Relaxed structures from a DFT study of H at the asymmetric 61.9° grain boundary (1 -5 5)/(-7 -1 1) (Σ17) in fluorite CoSi2

They can include metastable forms and reference structures, such as a clean host or a free molecule. Learned potentials proposed many of the starting structures, and made any amorphous part.

A form of the boundary (Co78H8Si156), relaxed in r2SCAN:
242
Lattice="7.5173 0 0.0014 1.8793 13.4211 0.0007 -3.7458 5.9831 29.5073" pbc="T T T"
Si 3.763 1.331 0.225
Si 7.516 1.333 0.226
Co 5.638 2.682 0.438
Co 1.882 2.677 0.456
Si 3.756 4.005 0.712
Si 7.52 4.001 0.71
Si 3.761 6.566 1.002
Si 7.52 6.556 1.004
Co 1.873 7.879 1.027
Co 5.648 7.876 1.022
Si 3.762 9.195 1.208
Si 7.518 9.216 1.222
Si 3.76 11.78 1.618
Si 7.519 11.825 1.569
Co 1.891 13.099 1.856
Co 5.627 13.098 1.86
Si 1.879 1.012 2.031
Si 5.638 1.006 2.013
Si 1.882 3.705 2.493
Si 5.639 3.701 2.481
Si 1.876 6.477 2.847
Si 5.642 6.478 2.843
Co 3.761 5.114 2.873
Co 7.518 5.094 2.873
Si 1.904 9.066 2.907
Si 5.623 9.064 2.902
Co 7.521 10.339 3.289
Co 3.765 10.227 3.364
Si 1.903 11.583 3.535
Si 5.623 11.582 3.541
Si 1.887 14.079 3.92
Si 5.637 14.077 3.927
Co 5.638 1.945 4.078
Co 1.885 1.955 4.106
Si 0 3.221 4.196
Si 3.763 3.229 4.191
H 0.973 9.1 4.342
H 6.546 9.088 4.339
Si 3.757 6.61 4.59
Si 7.521 6.589 4.596
Co 1.863 7.892 4.863
Co 5.655 7.888 4.854
Si 3.763 11.296 5.343
Si 7.519 11.307 5.339
Si 5.641 3.458 5.823
Co -0.005 4.763 5.804
Co 3.767 4.763 5.8
Co 1.891 12.525 5.819
Si 3.762 13.935 5.824
Si 7.52 13.899 5.779
Si 1.883 3.468 5.852
Co 5.632 12.526 5.856
Si 3.753 8.868 6.034
Si 5.629 6.022 6.23
Si 7.523 8.762 6.241
Si 1.889 6.022 6.255
Si 1.878 10.454 6.871
Si 5.638 10.473 6.892
Co 1.909 8.273 7.429
Co 5.605 8.299 7.385
Si 1.874 14.005 7.599
Si 5.658 13.995 7.625
Si 5.641 2.302 7.798
Si 1.886 2.366 7.894
Si 0.018 4.407 8.024
Si 3.762 4.411 8.025
H 3.465 12.039 8.216
H 7.834 12.052 8.211
Co 1.887 11.972 8.464
Co 5.63 11.962 8.503
Si 5.636 6.315 8.612
Si 1.894 6.208 8.651
Si 0.002 8.028 8.852
Si 3.761 8.032 8.879
Co -0.022 2.301 9.086
Co 3.789 2.31 9.091
Si 1.887 9.795 9.33
Si 5.635 9.802 9.313
Co 5.643 4.08 9.512
Co -0.023 5.879 9.822
Co 3.797 5.876 9.843
Si 3.781 11.665 9.826
Si 7.496 11.662 9.814
Si 5.645 13.555 10.148
Si 1.882 13.555 10.164
Si 7.524 15.297 10.502
Si 3.762 15.382 10.48
Co 0.006 9.53 10.58
Co 3.758 9.539 10.601
Si 0.081 3.798 10.872
Si 3.687 3.796 10.878
Si 1.883 5.639 11.21
Si 5.648 5.711 11.27
Co 7.522 13.246 11.42
Co 3.764 13.286 11.402
Si 0.004 7.462 11.578
Si 3.769 7.462 11.58
Si 1.88 9.31 11.942
Si 5.644 9.312 11.938
Co 5.645 3.545 12.062
Co 1.882 3.519 12.159
Si 0.006 11.114 12.332
Si 3.769 11.139 12.333
Si 1.888 12.993 12.722
Si 5.637 12.993 12.719
Co 1.886 7.202 12.865
Co 5.646 7.23 12.905
Si 3.769 14.842 13.103
Si 7.525 14.854 13.081
Si -0.014 3.256 13.443
Si 3.782 3.257 13.442
Co 1.891 10.883 13.62
Co 5.642 10.883 13.626
Si 1.892 5.103 13.823
Si 5.646 5.103 13.807
Si 0.013 6.947 14.195
Si 3.76 6.946 14.195
Co 1.875 14.583 14.389
Co 5.66 14.582 14.393
Si 1.894 8.778 14.56
Si 5.646 8.793 14.581
Si 0.01 10.612 14.927
Si 3.762 10.627 14.948
Co -0.003 4.823 15.114
Co 3.782 4.822 15.119
Si 1.896 12.459 15.313
Si 5.643 12.458 15.312
Si 0.01 14.302 15.701
Si 3.764 14.302 15.684
Co 0.014 8.522 15.882
Co 3.765 8.522 15.888
Si 1.874 16.148 16.066
Si 5.67 16.149 16.065
Si -1.869 4.551 16.427
Si 1.887 4.563 16.405
Co 0.01 12.175 16.603
Co 3.77 12.203 16.642
Si 0.019 6.412 16.788
Si 3.768 6.412 16.785
Si 1.887 8.266 17.175
Si 5.65 8.291 17.176
Co 3.774 15.886 17.349
Co 0.011 15.86 17.446
Si 0.012 10.093 17.57
Si 3.777 10.095 17.565
Si 1.887 11.943 17.928
Si 5.652 11.943 17.93
Co 1.892 6.119 18.106
Co -1.866 6.159 18.087
Si 0.009 13.694 18.237
Si 3.773 13.766 18.298
Si 1.969 15.609 18.63
Si 5.575 15.607 18.636
Co 1.898 9.866 18.907
Co 5.65 9.875 18.928
Si 1.894 4.023 19.028
Si -1.868 4.108 19.005
Si 3.774 5.85 19.344
Si 0.011 5.85 19.36
Si -1.84 7.743 19.694
Si 1.876 7.74 19.682
Co 1.859 13.529 19.665
Co 5.679 13.525 19.686
Co 0.013 15.325 19.996
Si 0.021 9.603 20.195
Si 3.769 9.61 20.177
Co 1.867 17.095 20.417
Co 5.678 17.104 20.421
Si 1.895 11.373 20.628
Si 5.654 11.377 20.655
Si 0.02 13.09 20.896
Si 3.762 13.197 20.857
Co 0.026 7.443 21.004
Co 3.769 7.433 21.044
H -2.178 7.353 21.297
H 2.191 7.366 21.292
Si 1.894 14.994 21.483
Si 5.638 14.997 21.484
Si 3.77 17.039 21.614
Si 0.015 17.103 21.71
Si -0.002 5.41 21.882
Si 3.782 5.4 21.909
Co 0.052 11.106 22.123
Co 3.747 11.132 22.079
Si 0.018 8.932 22.616
Si 3.778 8.951 22.637
Si -1.867 10.643 23.267
Si 0.027 13.383 23.278
Si 3.767 13.383 23.253
Si 1.903 10.537 23.474
Si -1.864 5.506 23.729
Si 1.894 5.47 23.684
Co 0.024 6.879 23.652
Co 3.765 6.88 23.689
Co 1.889 14.642 23.708
Co 5.661 14.642 23.704
Si 0.015 15.947 23.685
Si 3.773 15.937 23.656
Si -1.863 8.098 24.169
Si 1.893 8.109 24.165
Co 3.793 11.513 24.645
Co 0.002 11.517 24.653
Si -1.865 12.816 24.912
Si 1.899 12.795 24.918
H -0.889 10.317 25.168
H 4.683 10.305 25.165
Si 1.893 16.176 25.317
Si 5.656 16.184 25.312
Co 0.018 17.46 25.43
Co 3.772 17.45 25.402
Si 0.019 5.328 25.581
Si 3.769 5.326 25.587
Si 0.034 7.823 25.967
Si 3.753 7.822 25.973
Co 1.891 9.178 26.144
Co -1.865 9.066 26.219
Si 0.033 10.341 26.606
Si 3.752 10.339 26.6
Co -1.862 14.311 26.635
Co 1.895 14.291 26.634
Si 0.014 12.927 26.665
Si 3.78 12.928 26.66
Si 0.017 15.704 27.027
Si 3.774 15.7 27.015
Si 0.018 18.399 27.494
Si 3.777 18.393 27.477
Co 0.029 6.307 27.648
Co 3.765 6.306 27.652
Si -1.863 7.58 27.939
Si 1.896 7.625 27.89
Si -1.862 10.189 28.286
Si 1.895 10.21 28.3
Co 0.008 11.529 28.486
Co 3.783 11.526 28.481
Si -1.864 12.849 28.504
Si 1.895 12.839 28.506
Si -1.864 15.404 28.798
Si 1.9 15.4 28.796
Co 0.018 16.723 29.07
Co 3.774 16.728 29.051
Si -1.86 18.072 29.282
Si 1.893 18.074 29.283

A form of the boundary (Co78H8Si156), relaxed in r2SCAN:
242
Lattice="7.5173 0 0.0034 1.8793 13.4211 0.0135 -3.7467 5.9295 29.5179" pbc="T T T"
Si 3.761 1.333 0.23
Si 7.519 1.332 0.226
Co 1.88 2.678 0.459
Co 5.642 2.681 0.451
Si 3.761 4.003 0.721
Si 7.519 4.007 0.716
Si 3.762 6.559 1.007
Si 7.517 6.561 1.01
Co 1.88 7.868 1.019
Co 5.639 7.883 1.023
Si 3.732 9.203 1.203
Si 7.545 9.206 1.199
Si 3.754 11.797 1.593
Si 7.523 11.801 1.587
Co 1.88 13.097 1.854
Co 5.635 13.093 1.855
Si 1.88 1.006 2.031
Si 5.635 1.004 2.018
Si 1.884 3.701 2.498
Si 5.643 3.702 2.492
Si 5.642 6.478 2.848
Si 5.641 9.085 2.847
Co 3.761 5.105 2.883
Co 7.524 5.107 2.882
Si 1.884 6.482 2.855
Si 1.878 9.027 2.949
Co 3.756 10.263 3.332
Co 7.519 10.272 3.326
Si 1.883 11.566 3.536
Si 5.635 11.59 3.537
Si 1.888 14.069 3.925
Si 5.641 14.076 3.921
Co 1.883 1.947 4.108
Co 5.644 1.94 4.084
Si 0.003 3.222 4.194
Si 3.765 3.221 4.198
H 4.599 9.062 4.186
H 6.685 9.068 4.186
Si 3.744 6.605 4.605
Si 7.546 6.605 4.605
Co 5.646 7.887 4.849
Co 1.887 7.895 4.904
Si 3.756 11.267 5.352
Si 7.53 11.27 5.35
Si 5.646 3.455 5.828
Co 0 4.762 5.799
Co 3.772 4.762 5.803
Co 1.89 12.505 5.844
Co 5.636 12.511 5.817
Si 3.761 13.913 5.819
Si 7.524 13.882 5.779
Si 1.886 3.459 5.854
Si 5.644 6.021 6.226
Si 3.74 8.783 6.202
Si 7.547 8.783 6.202
Si 1.885 6.004 6.284
Si 1.888 10.441 6.891
Si 5.643 10.45 6.867
Co 5.644 8.287 7.394
Co 1.884 8.25 7.46
Si 1.873 13.978 7.617
Si 5.656 13.991 7.599
Si 5.646 2.286 7.795
Si 1.885 2.345 7.889
Si 0.01 4.401 8.021
Si 3.766 4.399 8.026
H 4.055 12.022 8.216
H 7.204 12.036 8.213
Co 1.901 11.947 8.495
Co 5.639 11.958 8.467
Si 5.644 6.304 8.616
Si 1.886 6.193 8.671
Si 0.004 8.017 8.87
Si 3.768 8.018 8.876
Co -0.019 2.296 9.082
Co 3.79 2.289 9.084
Si 1.888 9.791 9.326
Si 5.646 9.782 9.331
Co 5.643 4.062 9.512
Co -0.027 5.862 9.835
Co 3.799 5.862 9.838
Si 3.745 11.652 9.828
Si 7.554 11.65 9.814
Si 1.885 13.539 10.143
Si 5.647 13.545 10.162
Si 7.526 15.284 10.501
Si 3.764 15.368 10.478
Co 0.008 9.523 10.592
Co 3.768 9.526 10.599
Si 0.084 3.781 10.874
Si 3.692 3.781 10.876
Si 1.887 5.625 11.211
Si 5.645 5.696 11.275
Co 7.523 13.235 11.421
Co 3.767 13.273 11.402
Si 0.007 7.45 11.578
Si 3.77 7.449 11.582
Si 1.889 9.296 11.941
Si 5.645 9.3 11.945
Co 5.647 3.53 12.065
Co 1.888 3.505 12.158
Si 0.015 11.105 12.335
Si 3.768 11.126 12.335
Si 1.892 12.979 12.719
Si 5.64 12.982 12.723
Co 1.889 7.187 12.866
Co 5.647 7.218 12.909
Si 3.771 14.828 13.105
Si 7.53 14.84 13.084
Si -0.01 3.242 13.442
Si 3.785 3.244 13.445
Co 1.896 10.868 13.626
Co 5.645 10.875 13.624
Si 1.894 5.088 13.823
Si 5.651 5.09 13.81
Si 0.015 6.932 14.194
Si 3.762 6.932 14.199
Co 1.878 14.569 14.39
Co 5.663 14.569 14.395
Si 1.894 8.763 14.559
Si 5.652 8.782 14.584
Si 0.011 10.596 14.926
Si 3.769 10.616 14.952
Co 0 4.809 15.115
Co 3.785 4.809 15.12
Si 1.901 12.446 15.312
Si 5.648 12.447 15.316
Si 0.013 14.289 15.701
Si 3.769 14.291 15.687
Co 0.018 8.504 15.886
Co 3.768 8.51 15.884
Si 1.878 16.135 16.065
Si 5.673 16.136 16.069
Si -1.867 4.538 16.427
Si 1.893 4.55 16.406
Co 0.016 12.16 16.602
Co 3.775 12.191 16.645
Si 0.024 6.396 16.788
Si 3.771 6.399 16.791
Si 1.895 8.252 17.176
Si 5.648 8.273 17.175
Co 0.016 15.848 17.446
Co 3.775 15.874 17.352
Si 0.019 10.079 17.565
Si 3.775 10.082 17.569
Si 1.893 11.929 17.929
Si 5.656 11.929 17.932
Co -1.86 6.144 18.09
Co 1.897 6.105 18.109
Si 0.018 13.682 18.235
Si 3.776 13.754 18.299
Si 1.971 15.598 18.634
Si 5.579 15.597 18.637
Co 1.896 9.853 18.912
Co 5.655 9.856 18.918
Si 1.899 4.01 19.032
Si -1.862 4.095 19.01
Si 0.016 5.834 19.348
Si 3.779 5.84 19.367
Si -1.89 7.728 19.697
Si 1.918 7.726 19.682
Co 1.864 13.516 19.673
Co 5.691 13.517 19.676
Co 0.02 15.316 19.998
Si 0.017 9.596 20.18
Si 3.775 9.587 20.184
Co 1.873 17.09 20.426
Co 5.682 17.082 20.429
Si 1.896 11.361 20.634
Si 5.66 11.362 20.64
Si 3.778 13.186 20.84
Si 0.019 13.074 20.895
Co 0.025 7.42 21.043
Co 3.762 7.431 21.016
H -1.541 7.342 21.298
H 1.608 7.357 21.295
Si 1.898 14.98 21.484
Si 5.654 14.977 21.489
Si 3.778 17.033 21.622
Si 0.018 17.092 21.716
Si 0.008 5.388 21.911
Si 3.79 5.4 21.893
Co 0.02 11.092 22.117
Co 3.779 11.128 22.051
Si 0.02 8.928 22.644
Si 3.776 8.937 22.62
Si 3.778 13.374 23.227
Si -1.884 10.596 23.308
Si 1.923 10.595 23.309
Si 0.019 13.357 23.284
Si -1.861 5.497 23.732
Si 1.902 5.466 23.691
Co 0.028 6.868 23.693
Co 3.773 6.873 23.666
Co 1.892 14.616 23.708
Co 5.664 14.616 23.711
Si 0.017 15.924 23.683
Si 3.777 15.919 23.656
Si -1.866 8.109 24.16
Si 1.908 8.111 24.159
Co 3.776 11.483 24.607
Co 0.018 11.491 24.662
Si -1.883 12.773 24.906
Si 1.919 12.774 24.906
H -1.021 10.31 25.324
H 1.065 10.316 25.324
Si 1.899 16.157 25.312
Si 5.661 16.157 25.316
Co 0.019 17.438 25.426
Co 3.781 17.432 25.402
Si 0.023 5.303 25.589
Si 3.775 5.31 25.585
Si 0.029 7.788 25.974
Si 3.78 7.813 25.975
Co -1.855 9.106 26.185
Co 1.907 9.116 26.179
Si 3.785 10.352 26.562
Co -1.861 14.271 26.628
Co 1.902 14.273 26.627
Si 0.023 10.293 26.664
Si 0.021 12.901 26.662
Si 3.779 12.896 26.655
Si 0.021 15.677 27.019
Si 3.779 15.677 27.013
Si 0.028 18.375 27.492
Si 3.784 18.373 27.48
Co 0.028 6.285 27.656
Co 3.783 6.281 27.657
Si -1.859 7.578 27.923
Si 1.909 7.582 27.917
Si -1.882 10.173 28.311
Si 1.931 10.175 28.308
Co 0.024 11.495 28.488
Co 3.783 11.51 28.492
Si -1.854 12.817 28.5
Si 1.901 12.819 28.503
Si -1.856 15.371 28.794
Si 1.903 15.376 28.79
Co 0.021 16.698 29.059
Co 3.783 16.7 29.051
Si -1.855 18.046 29.285
Si 1.902 18.046 29.28

A form of the boundary (Co78H8Si156), relaxed in r2SCAN:
242
Lattice="7.5173 0 0.0007 1.8793 13.4211 0.015 -3.7386 5.9293 29.5211" pbc="T T T"
Si 3.761 1.331 0.23
Si 7.519 1.334 0.227
Co 1.881 2.678 0.46
Co 5.642 2.681 0.451
Si 3.761 4.003 0.721
Si 7.52 4.007 0.716
Si 3.761 6.56 1.008
Si 7.518 6.561 1.008
Co 1.879 7.87 1.021
Co 5.639 7.882 1.02
Si 3.732 9.203 1.203
Si 7.544 9.206 1.198
Si 3.754 11.796 1.594
Si 7.522 11.801 1.586
Co 1.88 13.097 1.853
Co 5.635 13.092 1.86
Si 1.879 1.005 2.031
Si 5.635 1.004 2.018
Si 1.885 3.702 2.498
Si 5.642 3.702 2.491
Si 5.643 6.478 2.847
Si 5.64 9.085 2.843
Co 3.762 5.107 2.883
Co 7.524 5.106 2.882
Si 1.884 6.482 2.855
Si 1.876 9.028 2.952
Co 3.759 10.262 3.334
Co 7.513 10.274 3.325
Si 1.882 11.565 3.534
Si 5.633 11.591 3.544
Si 1.888 14.071 3.921
Si 5.641 14.075 3.928
Co 1.885 1.947 4.108
Co 5.642 1.941 4.084
Si 0.003 3.22 4.198
Si 3.765 3.223 4.197
H 4.6 9.059 4.183
H 6.686 9.061 4.18
Si 3.745 6.606 4.605
Si 7.547 6.605 4.605
Co 5.647 7.89 4.846
Co 1.888 7.895 4.908
Si 3.761 11.27 5.353
Si 7.524 11.272 5.351
Si 5.645 3.456 5.827
Co -0.001 4.762 5.803
Co 3.772 4.764 5.802
Co 1.89 12.507 5.814
Si 3.763 13.914 5.818
Si 7.523 13.884 5.778
Si 1.887 3.461 5.853
Co 5.636 12.511 5.851
Si 5.644 6.023 6.224
Si 3.74 8.785 6.203
Si 7.547 8.784 6.204
Si 1.885 6.004 6.286
Si 1.885 10.439 6.871
Si 5.64 10.455 6.891
Co 5.644 8.28 7.388
Co 1.885 8.26 7.469
Si 1.877 13.992 7.596
Si 5.657 13.983 7.623
Si 5.643 2.289 7.796
Si 1.886 2.351 7.89
Si 0.009 4.399 8.026
Si 3.766 4.405 8.025
H 3.476 12.03 8.218
H 7.841 12.042 8.213
Co 1.891 11.96 8.465
Co 5.626 11.95 8.502
Si 5.645 6.306 8.616
Si 1.886 6.196 8.671
Si 0.002 8.018 8.875
Si 3.768 8.019 8.879
Co -0.02 2.289 9.085
Co 3.789 2.301 9.087
Si 1.885 9.785 9.343
Si 5.642 9.793 9.319
Co 5.645 4.065 9.512
Co -0.026 5.862 9.837
Co 3.8 5.864 9.839
Si 3.781 11.654 9.83
Si 7.496 11.652 9.814
Si 5.646 13.544 10.146
Si 1.885 13.545 10.164
Si 7.523 15.286 10.502
Si 3.764 15.371 10.479
Co 0.006 9.525 10.595
Co 3.763 9.527 10.601
Si 0.082 3.782 10.877
Si 3.691 3.784 10.879
Si 1.886 5.626 11.215
Si 5.646 5.698 11.276
Co 7.523 13.237 11.42
Co 3.766 13.275 11.403
Si 0.005 7.452 11.582
Si 3.771 7.451 11.582
Si 1.884 9.298 11.946
Si 5.643 9.303 11.946
Co 5.646 3.532 12.065
Co 1.886 3.507 12.159
Si 0.008 11.107 12.339
Si 3.772 11.129 12.336
Si 1.89 12.983 12.724
Si 5.639 12.984 12.722
Co 1.888 7.19 12.868
Co 5.646 7.22 12.91
Si 3.772 14.831 13.106
Si 7.527 14.842 13.084
Si -0.012 3.244 13.445
Si 3.783 3.246 13.446
Co 1.894 10.873 13.623
Co 5.643 10.875 13.632
Si 1.894 5.09 13.827
Si 5.648 5.091 13.81
Si 0.015 6.934 14.197
Si 3.761 6.935 14.2
Co 1.877 14.571 14.392
Co 5.662 14.571 14.398
Si 1.896 8.767 14.562
Si 5.648 8.783 14.585
Si 0.013 10.6 14.93
Si 3.764 10.616 14.953
Co -0.001 4.812 15.117
Co 3.783 4.811 15.123
Si 1.9 12.448 15.315
Si 5.646 12.449 15.317
Si 0.012 14.291 15.705
Si 3.767 14.292 15.688
Co 0.018 8.508 15.883
Co 3.767 8.51 15.892
Si 1.878 16.137 16.069
Si 5.672 16.138 16.069
Si -1.866 4.541 16.431
Si 1.889 4.552 16.409
Co 0.015 12.163 16.605
Co 3.772 12.193 16.647
Si 0.022 6.399 16.793
Si 3.771 6.4 16.791
Si 1.889 8.254 17.179
Si 5.653 8.276 17.176
Co 0.015 15.851 17.45
Co 3.775 15.876 17.356
Si 0.017 10.08 17.569
Si 3.776 10.085 17.569
Si 1.89 11.932 17.933
Si 5.656 11.931 17.933
Co -1.863 6.146 18.095
Co 1.895 6.108 18.112
Si 0.015 13.685 18.239
Si 3.775 13.757 18.3
Si 1.97 15.599 18.636
Si 5.578 15.601 18.638
Co 1.898 9.856 18.914
Co 5.655 9.858 18.92
Si 1.897 4.012 19.036
Si -1.862 4.097 19.013
Si 0.015 5.839 19.369
Si 3.776 5.838 19.35
Si -1.835 7.731 19.701
Si 1.88 7.729 19.685
Co 1.86 13.519 19.676
Co 5.687 13.521 19.677
Co 0.016 15.318 20.002
Si 0.019 9.59 20.196
Si 3.775 9.598 20.172
Co 1.872 17.082 20.428
Co 5.681 17.094 20.43
Si 1.893 11.364 20.636
Si 5.658 11.365 20.64
Si 3.775 13.187 20.844
Si 0.016 13.077 20.899
Co 0.035 7.433 21.013
Co 3.77 7.423 21.05
H -2.18 7.341 21.301
H 2.185 7.353 21.296
Si 1.894 14.978 21.49
Si 5.652 14.984 21.489
Si 3.775 17.032 21.625
Si 0.018 17.094 21.719
Si 0.003 5.4 21.892
Si 3.783 5.391 21.919
Co 3.776 11.123 22.046
Co 0.017 11.103 22.127
Si 0.021 8.928 22.624
Si 3.775 8.944 22.644
Si 3.775 13.379 23.229
Si -1.887 10.599 23.311
Si 1.921 10.598 23.312
Si 0.017 13.36 23.291
Si -1.862 5.499 23.737
Si 1.898 5.469 23.697
Co 0.025 6.872 23.664
Co 3.771 6.876 23.7
Co 1.888 14.619 23.713
Co 5.661 14.621 23.712
Si 0.016 15.927 23.687
Si 3.774 15.922 23.662
Si -1.863 8.111 24.164
Si 1.9 8.113 24.162
Co 3.773 11.488 24.607
Co 0.014 11.493 24.669
Si -1.886 12.778 24.91
Si 1.916 12.777 24.91
H -1.025 10.322 25.335
H 1.06 10.324 25.331
Si 1.896 16.16 25.318
Si 5.658 16.163 25.317
Co 0.019 17.442 25.431
Co 3.775 17.436 25.407
Si 0.02 5.308 25.587
Si 3.773 5.312 25.594
Si 0.028 7.792 25.971
Si 3.779 7.818 25.981
Co -1.852 9.109 26.19
Co 1.902 9.121 26.181
Si 3.785 10.355 26.563
Co -1.863 14.277 26.632
Co 1.899 14.276 26.632
Si 0.021 10.298 26.672
Si 0.018 12.905 26.668
Si 3.777 12.901 26.66
Si 0.018 15.681 27.023
Si 3.776 15.681 27.017
Si 0.026 18.379 27.497
Si 3.782 18.378 27.484
Co 0.026 6.291 27.655
Co 3.781 6.286 27.662
Si -1.861 7.582 27.929
Si 1.907 7.587 27.921
Si -1.884 10.177 28.317
Si 1.929 10.18 28.312
Co 0.022 11.501 28.495
Co 3.781 11.513 28.494
Si -1.857 12.822 28.507
Si 1.9 12.823 28.507
Si -1.859 15.376 28.799
Si 1.9 15.38 28.793
Co 0.019 16.702 29.064
Co 3.78 16.705 29.055
Si -1.858 18.049 29.288
Si 1.899 18.052 29.285

The guest in the perfect crystal (Co48HSi96), relaxed in r2SCAN:
145
Lattice="13.0204 0 0 -4.3401 12.2757 0 -4.3401 -6.1379 11.276" pbc="T T T"
Co 0.005 0.002 0.002
Co 6.528 -0.004 0.007
Si 2.171 0.774 0.01
Si 8.702 0.763 0.001
Si -0.005 2.303 0.004
Co 2.16 3.084 0.007
Si 2.157 5.388 0.004
Si 8.683 5.373 0
Co -2.169 6.143 0.002
Si -0.002 6.913 0.001
Si -2.172 8.443 0.001
Si 4.339 8.456 0
Co -0.001 9.213 0.002
Co 6.514 9.211 0.002
Si 2.173 9.972 0.001
Si 0.005 11.511 0.012
Si 6.516 11.509 0.003
H 4.789 2.172 0.774
Co 5.378 3.005 1.804
Si 1.079 -0.774 1.885
Si 7.61 -0.776 1.889
Co 3.25 -0.007 1.899
Co 9.772 -0.002 1.884
Si 5.447 0.672 1.919
Si -1.08 0.768 1.881
Si 3.156 2.289 1.921
Si 9.766 2.298 1.882
Co -1.088 3.069 1.885
Si 1.072 3.849 1.887
Si 7.579 3.82 1.864
Si 5.413 5.35 1.866
Si -1.093 5.372 1.884
Co 1.079 6.144 1.884
Co 7.58 6.118 1.875
Si -3.266 6.899 1.879
Si 3.251 6.907 1.879
Si 1.082 8.444 1.884
Si 7.591 8.427 1.881
Co -3.261 9.2 1.88
Co 3.255 9.205 1.885
Si -1.089 9.968 1.883
Si 5.429 9.97 1.882
Si 6.494 2.289 3.74
Co 8.659 3.063 3.747
Si 4.333 3.819 3.737
Co 4.339 6.116 3.747
Si 4.336 -0.778 3.779
Si 10.848 -0.775 3.765
Co -0.005 -0.004 3.763
Co 6.521 -0.018 3.782
Si 2.161 0.761 3.776
Si 8.684 0.762 3.761
Si -0.015 2.299 3.77
Co 2.148 3.073 3.782
Si -2.183 3.834 3.759
Si 2.161 5.371 3.764
Si 8.672 5.365 3.759
Co -2.179 6.134 3.761
Si -0.007 6.903 3.763
Si 6.507 6.898 3.756
Si -2.174 8.435 3.761
Si 4.34 8.425 3.762
Co -0.003 9.202 3.764
Co 6.509 9.198 3.76
Si -4.343 9.971 3.758
Si 2.173 9.962 3.767
Si 3.254 -2.304 5.641
Si 9.769 -2.305 5.638
Si 1.082 -0.769 5.644
Co -3.254 -0.002 5.642
Co 3.254 -0.001 5.647
Si -1.088 0.77 5.638
Si 5.425 0.763 5.642
Si -3.269 2.302 5.635
Si 3.249 2.299 5.645
Co -1.1 3.071 5.642
Co 5.42 3.063 5.618
Si 7.59 3.834 5.633
Si -1.092 5.372 5.641
Si 5.422 5.364 5.635
Co 1.081 6.139 5.642
Co 7.591 6.134 5.639
Si -3.259 6.905 5.638
Si 3.259 6.895 5.633
Si -5.427 8.435 5.641
Si 1.087 8.437 5.642
Co -3.257 9.206 5.637
Co 3.261 9.194 5.642
Si 7.601 -0.78 5.654
Si 1.071 3.84 5.651
Si 2.173 -3.833 7.515
Si 8.686 -3.841 7.521
Co -2.165 -3.068 7.52
Co 4.345 -3.067 7.517
Si 0.002 -2.296 7.512
Si 6.516 -2.302 7.516
Si -2.17 -0.766 7.523
Si 4.343 -0.766 7.522
Co -0.002 0.006 7.517
Co 6.512 0.001 7.522
Si -4.341 0.774 7.515
Si 2.17 0.773 7.519
Si -0.004 2.306 7.518
Si 6.504 2.303 7.511
Co -4.347 3.075 7.516
Co 2.169 3.071 7.522
Si -2.177 3.843 7.518
Si 4.344 3.834 7.509
Si -4.343 5.375 7.523
Si 2.174 5.371 7.518
Co -2.172 6.144 7.52
Co 4.347 6.134 7.516
Si -6.505 6.906 7.521
Si 0.001 6.908 7.521
Si -1.083 -3.824 9.403
Si 5.436 -3.836 9.393
Co 1.095 -3.052 9.391
Co 7.603 -3.067 9.394
Si -3.253 -2.294 9.394
Si 3.269 -2.288 9.388
Si 7.596 -0.765 9.4
Si 1.091 -0.75 9.39
Co -3.257 0.009 9.396
Co 3.259 0.008 9.399
Si -1.089 0.781 9.39
Si 5.429 0.774 9.397
Si -3.259 2.309 9.397
Si 3.258 2.307 9.399
Co -1.087 3.078 9.394
Co 5.429 3.075 9.393
Si -5.423 3.846 9.398
Si 1.087 3.84 9.398
Si -1.081 5.375 9.396
Si 5.431 5.375 9.4
Co 1.093 6.14 9.396
Co -5.415 6.153 9.412
Si -3.244 6.913 9.401
Si 3.264 6.906 9.395
Si 2.25 -3.846 11.214
Si -0.037 -2.227 11.211
Co 4.367 -3.063 11.271
Si 6.526 -2.295 11.274
Co -0.005 0.029 11.271
Si 2.171 0.774 11.273
Si 4.344 3.838 11.274
